Relaxed point defects in Ga2AsP (P-4m2)

Each is one defect in a periodic cell, named by the atoms that it adds and removes. Nearby atoms may have rearranged, and its site needn't be the most stable one. Unless it was free, the lattice is the bulk crystal's, which may come from another functional.

Mn in place of one Ga atom (As12Ga23MnP12, charge +4, atomic moments summing to 2.4 μB), relaxed in r2SCAN:
48
Lattice="-3.9287 -7.8574 -5.559 3.9287 -7.8574 5.559 -7.8574 3.9287 5.559" pbc="T T T"
As -3.918 -7.826 -5.514
P -5.902 -5.894 -2.823
Ga -1.974 -11.809 -1.452
Ga -1.978 -7.88 -1.455
Ga -1.977 -3.904 -1.453
Ga -5.874 -7.893 -1.448
Ga -5.861 -3.906 -1.449
As 0 -11.82 0.047
As -3.93 -7.86 -0.017
As -0.02 -7.868 -0.022
As -7.843 -3.955 -0.038
As -3.927 -3.935 -0.003
As -0.015 -3.914 -0.022
Ga 0.002 -5.892 1.429
Ga -7.827 -1.964 1.433
Mn 0.001 -13.75 1.495
Ga -3.924 -9.819 1.459
Ga 0.007 -9.808 1.477
Ga -7.862 -5.909 1.472
Ga -3.93 -5.907 1.47
Ga -3.933 -1.968 1.463
Ga 0.012 -1.977 1.478
P -9.811 -1.968 2.739
P -5.892 -9.814 2.762
P -1.969 -9.817 2.772
P 1.97 -9.803 2.789
P -9.811 -5.907 2.791
P -5.899 -5.904 2.77
P -1.958 -5.894 2.763
P -5.89 -1.97 2.772
P -1.965 -1.98 2.766
Ga -5.873 -11.761 4.112
Ga -5.889 -7.871 4.127
Ga -1.954 -7.85 4.108
Ga 1.964 -7.83 4.107
Ga -5.918 -3.94 4.126
Ga -1.972 -3.941 4.115
Ga -5.91 0.002 4.124
As -3.918 -7.841 5.526
As -3.935 -3.921 5.516
As -0.001 -3.92 5.545
As -3.924 0.005 5.505
As 0.005 -7.861 5.55
Ga -3.941 -5.878 7.024
Ga -0.04 -5.885 6.992
Ga -3.931 -1.964 7.022
P -1.976 -5.881 8.335
P -5.898 -1.959 8.326

Mn in place of one Ga atom (As12Ga23MnP12, charge +2, atomic moments summing to 2.4 μB), relaxed in r2SCAN:
48
Lattice="-3.9287 -7.8574 -5.559 3.9287 -7.8574 5.559 -7.8574 3.9287 5.559" pbc="T T T"
As -3.913 -7.811 -5.508
P -5.905 -5.895 -2.822
Ga -5.886 -7.889 -1.454
Ga -5.873 -3.911 -1.464
Ga -1.989 -11.808 -1.441
Ga -1.988 -7.879 -1.438
Ga -1.986 -3.908 -1.435
As 0.012 -11.826 0.038
As -3.939 -7.852 -0.008
As -7.845 -3.947 -0.005
As -3.938 -3.938 -0.003
Ga -3.93 -9.817 1.421
Ga -7.853 -5.904 1.431
Ga -3.933 -5.901 1.44
Ga -0.005 -5.891 1.449
Ga -7.818 -1.971 1.401
Ga -3.938 -1.969 1.422
Mn 0.003 -13.738 1.513
Ga 0.003 -9.814 1.484
Ga 0.002 -1.967 1.489
P -9.802 -1.97 2.743
P -5.892 -9.818 2.772
P -1.975 -9.815 2.77
P -9.804 -5.904 2.791
P -5.9 -5.9 2.781
P -1.963 -5.894 2.777
P -5.886 -1.969 2.786
P -1.974 -1.977 2.77
Ga -5.859 -11.764 4.098
Ga -5.864 -7.871 4.103
Ga -1.97 -7.855 4.105
Ga 1.954 -7.834 4.12
Ga -5.893 -3.937 4.109
Ga -1.983 -3.934 4.111
Ga -5.891 -0.001 4.109
As -7.863 -3.939 5.541
As -7.861 0.015 5.545
As -3.925 0.007 5.545
As -0.003 -7.861 5.556
As -3.921 -7.848 5.569
As -3.933 -3.93 5.56
As -0.009 -3.924 5.557
Ga -3.933 -5.884 6.989
Ga -0.05 -5.89 6.959
Ga -3.92 -1.964 6.978
P -5.884 -1.961 8.328
P -5.879 -5.882 8.351
P -1.977 -5.884 8.352

Mn in place of one Ga atom (As12Ga23MnP12, atomic moments summing to 3.7 μB), loosely relaxed in r2SCAN:
48
Lattice="-3.9287 -7.8574 -5.559 3.9287 -7.8574 5.559 -7.8574 3.9287 5.559" pbc="T T T"
P -1.96 -9.803 -2.773
P -5.928 -5.896 -2.773
Ga -1.981 -11.791 -1.457
Ga -5.918 -7.844 -1.426
Ga -1.957 -7.844 -1.424
Ga -5.918 -3.948 -1.426
Ga -1.956 -3.931 -1.424
As -3.934 -7.855 -0.006
As -7.872 -3.92 0.018
As -3.933 -3.931 -0.004
As 0.008 -3.906 0.009
Ga -3.918 -9.829 1.411
Ga -7.86 -5.886 1.438
Ga -3.923 -5.892 1.427
Ga -0.001 -5.892 1.442
Ga -3.921 -1.964 1.425
Mn 0.007 -13.742 1.492
Ga -0.006 -9.866 1.464
Ga -7.843 -1.96 1.457
Ga -0.002 -1.919 1.462
P -5.88 -9.826 2.752
P -1.975 -9.839 2.785
P -5.887 -5.886 2.769
P -1.963 -5.896 2.776
P -9.785 -1.956 2.796
P -5.872 -1.963 2.783
P -1.968 -1.952 2.786
Ga -5.881 -11.783 4.095
Ga -5.868 -7.862 4.083
Ga -1.961 -7.863 4.112
Ga 1.942 -7.862 4.1
Ga -5.884 -3.929 4.112
Ga -1.962 -3.928 4.111
Ga -5.894 0.003 4.117
As -7.862 -11.737 5.515
As -7.846 -7.898 5.505
As -3.923 -7.868 5.553
As -0.005 -7.856 5.556
As -7.844 -3.952 5.562
As -3.924 -3.931 5.555
As -0.003 -3.943 5.552
As -3.945 0.005 5.575
Ga -3.933 -5.9 6.978
Ga -0.015 -5.899 7.008
Ga -3.928 -1.967 6.987
P -5.887 -5.909 8.334
P -1.984 -5.898 8.335
P -5.896 -1.97 8.325

Mn in place of one Ga atom (As12Ga23MnP12, charge -2, atomic moments summing to 4 μB), loosely relaxed in r2SCAN:
48
Lattice="-3.9287 -7.8574 -5.559 3.9287 -7.8574 5.559 -7.8574 3.9287 5.559" pbc="T T T"
P -5.907 -5.893 -2.758
P -1.975 -5.892 -2.762
Ga -1.946 -11.762 -1.455
Ga -1.946 -3.947 -1.451
Ga -5.913 -7.838 -1.444
Ga -1.94 -7.835 -1.448
Ga -5.926 -3.943 -1.442
As -3.919 -11.79 -0.001
As -3.925 -7.858 -0.009
As -7.877 -3.912 0.012
As -3.928 -3.923 -0.013
As 0.009 -3.929 0.012
Ga -3.934 -9.821 1.432
Ga -0.007 -9.846 1.405
Ga -7.86 -5.877 1.439
Ga -3.921 -5.887 1.418
Ga 0.014 -5.893 1.438
Ga -3.914 -1.963 1.431
Ga 0.003 -1.941 1.413
Mn -0.011 -13.753 1.482
Ga -7.877 -1.962 1.484
P -5.892 -9.824 2.775
P -1.971 -9.827 2.78
P -9.822 -5.872 2.773
P -5.88 -5.878 2.765
P -1.959 -5.894 2.776
P 1.963 -5.898 2.787
P -5.871 -1.964 2.775
P -1.959 -1.958 2.785
Ga -5.914 -11.806 4.111
Ga -1.962 -7.865 4.114
Ga 1.975 -7.892 4.105
Ga -5.909 -7.842 4.107
Ga -5.883 -3.923 4.111
Ga -1.946 -3.924 4.109
Ga -5.895 -0.006 4.119
As -7.856 -7.869 5.535
As -3.931 -7.87 5.551
As 0.005 -7.854 5.556
As -7.838 -3.928 5.566
As -3.916 -3.929 5.556
As -3.939 -0.002 5.578
Ga -3.941 -5.907 6.986
Ga 0.004 -5.895 7.026
Ga -3.936 -1.966 7.008
P -5.901 -5.916 8.321
P -1.981 -5.911 8.328
As -3.936 -3.923 11.097

Mn in place of one Ga atom (As12Ga23MnP12, charge -1, atomic moments summing to 4.4 μB), loosely relaxed in r2SCAN:
48
Lattice="-3.9287 -7.8574 -5.559 3.9287 -7.8574 5.559 -7.8574 3.9287 5.559" pbc="T T T"
P -1.971 -9.804 -2.784
P -5.951 -5.894 -2.758
Ga -1.945 -11.766 -1.447
Ga -5.92 -7.842 -1.438
Ga -1.938 -7.841 -1.438
Ga -5.925 -3.943 -1.44
Ga -1.939 -3.942 -1.441
As -3.928 -7.856 -0.013
As -7.874 -3.914 0.012
As -3.927 -3.928 -0.019
As 0.01 -3.928 0.016
Ga -3.933 -9.822 1.425
Ga -0.003 -9.844 1.408
Ga -7.865 -5.881 1.438
Ga -3.923 -5.887 1.418
Ga 0.013 -5.892 1.44
Ga -3.912 -1.964 1.42
Ga 0.005 -1.94 1.412
Mn -0.003 -13.747 1.501
Ga -7.85 -1.959 1.462
P -5.893 -9.825 2.775
P -1.967 -9.828 2.772
P 1.952 -9.841 2.766
P -5.884 -5.881 2.765
P -1.96 -5.893 2.773
P 1.963 -5.898 2.792
P -9.774 -1.963 2.806
P -5.865 -1.964 2.775
P -1.957 -1.959 2.777
Ga -5.912 -11.803 4.113
Ga -1.968 -7.864 4.112
Ga 1.982 -7.886 4.11
Ga -5.909 -7.843 4.106
Ga -5.888 -3.925 4.115
Ga -1.958 -3.924 4.113
Ga -5.896 -0.004 4.121
As -7.854 -7.855 5.535
As 0.004 -7.856 5.545
As -3.933 -7.866 5.55
As -7.841 -3.928 5.572
As -3.923 -3.931 5.559
As 0.005 -3.936 5.553
As -3.941 -0.004 5.579
Ga -3.945 -5.905 6.987
Ga -0.018 -5.9 7.005
Ga -3.938 -1.97 7.006
P -1.984 -5.907 8.329
As -3.93 -3.929 11.099

Mn in place of one Ga atom (As12Ga23MnP12, charge +1, atomic moments summing to 3.1 μB), loosely relaxed in r2SCAN:
48
Lattice="-3.9287 -7.8574 -5.559 3.9287 -7.8574 5.559 -7.8574 3.9287 5.559" pbc="T T T"
P -2.002 -5.89 -2.766
P -5.863 -5.886 -2.735
Ga -1.983 -11.799 -1.468
Ga -5.906 -7.862 -1.408
Ga -1.99 -7.876 -1.422
Ga -5.894 -3.918 -1.401
Ga -1.985 -3.906 -1.421
As -3.914 -11.79 0
As -3.937 -7.863 0.016
As -7.878 -3.929 0.007
As -3.931 -3.917 0.025
Ga -3.903 -9.831 1.432
Ga -7.86 -5.893 1.428
Ga -3.924 -5.893 1.438
Ga -0.007 -5.892 1.439
Ga -7.887 -1.96 1.421
Ga -3.945 -1.956 1.449
Mn -0.018 -13.748 1.473
Ga 0.004 -9.856 1.467
Ga -0.016 -1.931 1.47
P -5.879 -9.826 2.749
P -1.956 -9.833 2.796
P -9.816 -5.886 2.774
P -5.897 -5.89 2.767
P -1.962 -5.892 2.778
P -5.92 -1.967 2.787
P -1.977 -1.953 2.797
Ga -5.867 -11.785 4.072
Ga -5.863 -7.864 4.069
Ga -1.946 -7.854 4.111
Ga 1.947 -7.851 4.088
Ga -5.901 -3.937 4.109
Ga -1.961 -3.932 4.116
Ga -5.902 0.001 4.107
As -7.839 -11.727 5.535
As -7.83 -7.916 5.532
As -3.92 -7.86 5.546
As -7.863 -3.95 5.548
As -3.929 -3.929 5.546
As 0.017 -7.861 5.565
As -7.861 0.023 5.55
As -3.953 0.003 5.562
Ga -3.914 -5.896 6.967
Ga 0.023 -5.895 6.986
Ga -3.921 -1.967 6.976
P -5.867 -5.901 8.327
P -1.952 -5.9 8.328
P -5.89 -1.966 8.31

Zn in place of one Ga atom (As12Ga23P12Zn, charge -1), relaxed in r2SCAN:
48
Lattice="-3.9287 -7.8574 -5.559 3.9287 -7.8574 5.559 -7.8574 3.9287 5.559" pbc="T T T"
P -1.97 -9.809 -2.779
P -5.9 -5.892 -2.784
P -1.971 -5.893 -2.783
Ga -5.908 -7.833 -1.451
Ga -1.949 -7.832 -1.451
Ga -1.95 -3.953 -1.453
Ga -1.936 -11.77 -1.437
Ga -5.917 -3.95 -1.449
As -0.001 -15.691 0.006
As -3.92 -11.79 -0.003
As 0 -11.81 0.007
As -7.86 -7.859 0.01
As -3.928 -7.857 -0.01
As 0.006 -7.858 0.007
As -7.868 -3.919 0.006
As -3.929 -3.927 -0.017
As 0.002 -3.928 0.009
Ga -3.932 -9.821 1.432
Ga 0.002 -9.845 1.406
Ga -7.864 -5.884 1.438
Ga -3.925 -5.888 1.421
Ga 0.01 -5.892 1.437
Ga -3.918 -1.966 1.426
Ga 0.008 -1.939 1.406
Zn -0.007 -13.751 1.468
Ga -7.876 -1.963 1.459
P -5.896 -9.824 2.78
P -1.961 -9.828 2.774
P 1.957 -9.836 2.773
P -5.885 -5.889 2.772
P -1.962 -5.894 2.777
P 1.964 -5.897 2.792
P -5.883 -1.963 2.771
P -1.954 -1.958 2.776
Ga -5.919 -11.8 4.126
Ga -1.965 -7.865 4.118
Ga 1.992 -7.879 4.122
Ga -5.92 -7.849 4.123
Ga -5.893 -3.925 4.115
Ga -1.957 -3.923 4.115
Ga -5.896 -0.002 4.12
As -3.934 -7.865 5.554
As 0.007 -7.856 5.552
As -3.924 -3.931 5.558
Ga -3.937 -5.902 6.993
Ga 0.007 -5.896 7.009
Ga -3.936 -1.966 7.002
P -1.97 -5.9 8.332

Zn in place of one Ga atom (As12Ga23P12Zn, charge +1), relaxed in r2SCAN:
48
Lattice="-3.9287 -7.8574 -5.559 3.9287 -7.8574 5.559 -7.8574 3.9287 5.559" pbc="T T T"
P -5.909 -5.891 -2.793
Ga -1.981 -11.796 -1.439
Ga -5.913 -7.834 -1.441
Ga -1.97 -7.84 -1.424
Ga -5.915 -3.957 -1.437
Ga -1.968 -3.939 -1.425
As -7.865 -7.855 0.011
As -3.939 -7.856 -0.017
As -7.869 -3.915 0.013
As -3.938 -3.937 -0.016
Ga -3.92 -9.825 1.42
Ga -7.855 -5.889 1.441
Ga -3.923 -5.892 1.423
Ga -3.923 -1.966 1.418
Zn 0.002 -13.743 1.547
Ga -0.006 -9.859 1.485
Ga -0.005 -5.891 1.472
Ga -7.855 -1.962 1.47
Ga -0.008 -1.925 1.482
P -5.883 -9.825 2.759
P -1.975 -9.836 2.782
P -9.818 -5.876 2.774
P -5.888 -5.888 2.767
P -1.972 -5.897 2.774
P -9.809 -1.959 2.775
P -5.879 -1.962 2.778
P -1.976 -1.954 2.778
Ga -5.881 -11.785 4.104
Ga -5.871 -7.862 4.097
Ga -1.961 -7.862 4.115
Ga 1.951 -7.865 4.119
Ga -5.873 -3.929 4.108
Ga -1.965 -3.927 4.112
Ga -5.878 0.006 4.111
As -7.856 -11.75 5.51
As -7.85 -7.877 5.496
As -0.004 -7.856 5.548
As -7.848 -3.946 5.538
As -0.008 -3.934 5.545
As -7.851 0.012 5.543
As -3.926 -7.869 5.556
As -3.925 -3.931 5.558
Ga -3.922 -5.896 6.989
Ga 0.005 -5.897 7.003
Ga -3.924 -1.964 6.995
P -5.883 -5.913 8.326
P -1.97 -5.896 8.329
P -5.893 -1.973 8.323

Zn in place of one Ga atom (As12Ga23P12Zn, atomic moments summing to 0.6 μB), relaxed in r2SCAN:
48
Lattice="-3.9287 -7.8574 -5.559 3.9287 -7.8574 5.559 -7.8574 3.9287 5.559" pbc="T T T"
P -5.9 -5.892 -2.783
Ga -1.96 -11.787 -1.442
Ga -5.905 -7.834 -1.44
Ga -1.956 -7.838 -1.436
Ga -5.911 -3.954 -1.437
Ga -1.956 -3.943 -1.437
As -7.858 -7.856 0.012
As -3.927 -7.856 -0.009
As -7.864 -3.921 0.012
As -3.927 -3.932 -0.011
Ga -3.918 -9.824 1.422
Ga -7.849 -5.887 1.437
Ga -3.919 -5.891 1.424
Ga -3.917 -1.966 1.423
Zn 0.007 -13.749 1.526
Ga 0.001 -9.855 1.461
Ga 0.006 -5.892 1.455
Ga -7.859 -1.963 1.457
Ga 0.005 -1.93 1.458
P -5.881 -9.826 2.764
P -1.966 -9.834 2.785
P -9.811 -5.879 2.779
P -5.88 -5.889 2.774
P -1.961 -5.895 2.777
P -9.807 -1.961 2.781
P -5.877 -1.963 2.773
P -1.963 -1.954 2.782
Ga -5.889 -11.789 4.11
Ga -5.884 -7.86 4.105
Ga -1.958 -7.862 4.117
Ga 1.969 -7.868 4.119
Ga -5.875 -3.926 4.11
Ga -1.955 -3.925 4.116
Ga -5.879 0 4.114
As -7.851 -11.754 5.532
As -7.848 -7.881 5.524
As -3.924 -7.866 5.557
As 0.006 -7.855 5.554
As -7.843 -3.945 5.553
As -3.919 -3.932 5.559
As 0.006 -3.935 5.553
As -7.847 0.012 5.556
Ga -3.92 -5.899 6.988
Ga 0.012 -5.896 7.006
Ga -3.924 -1.966 6.993
P -5.882 -5.908 8.332
P -1.962 -5.898 8.334
P -5.888 -1.972 8.334
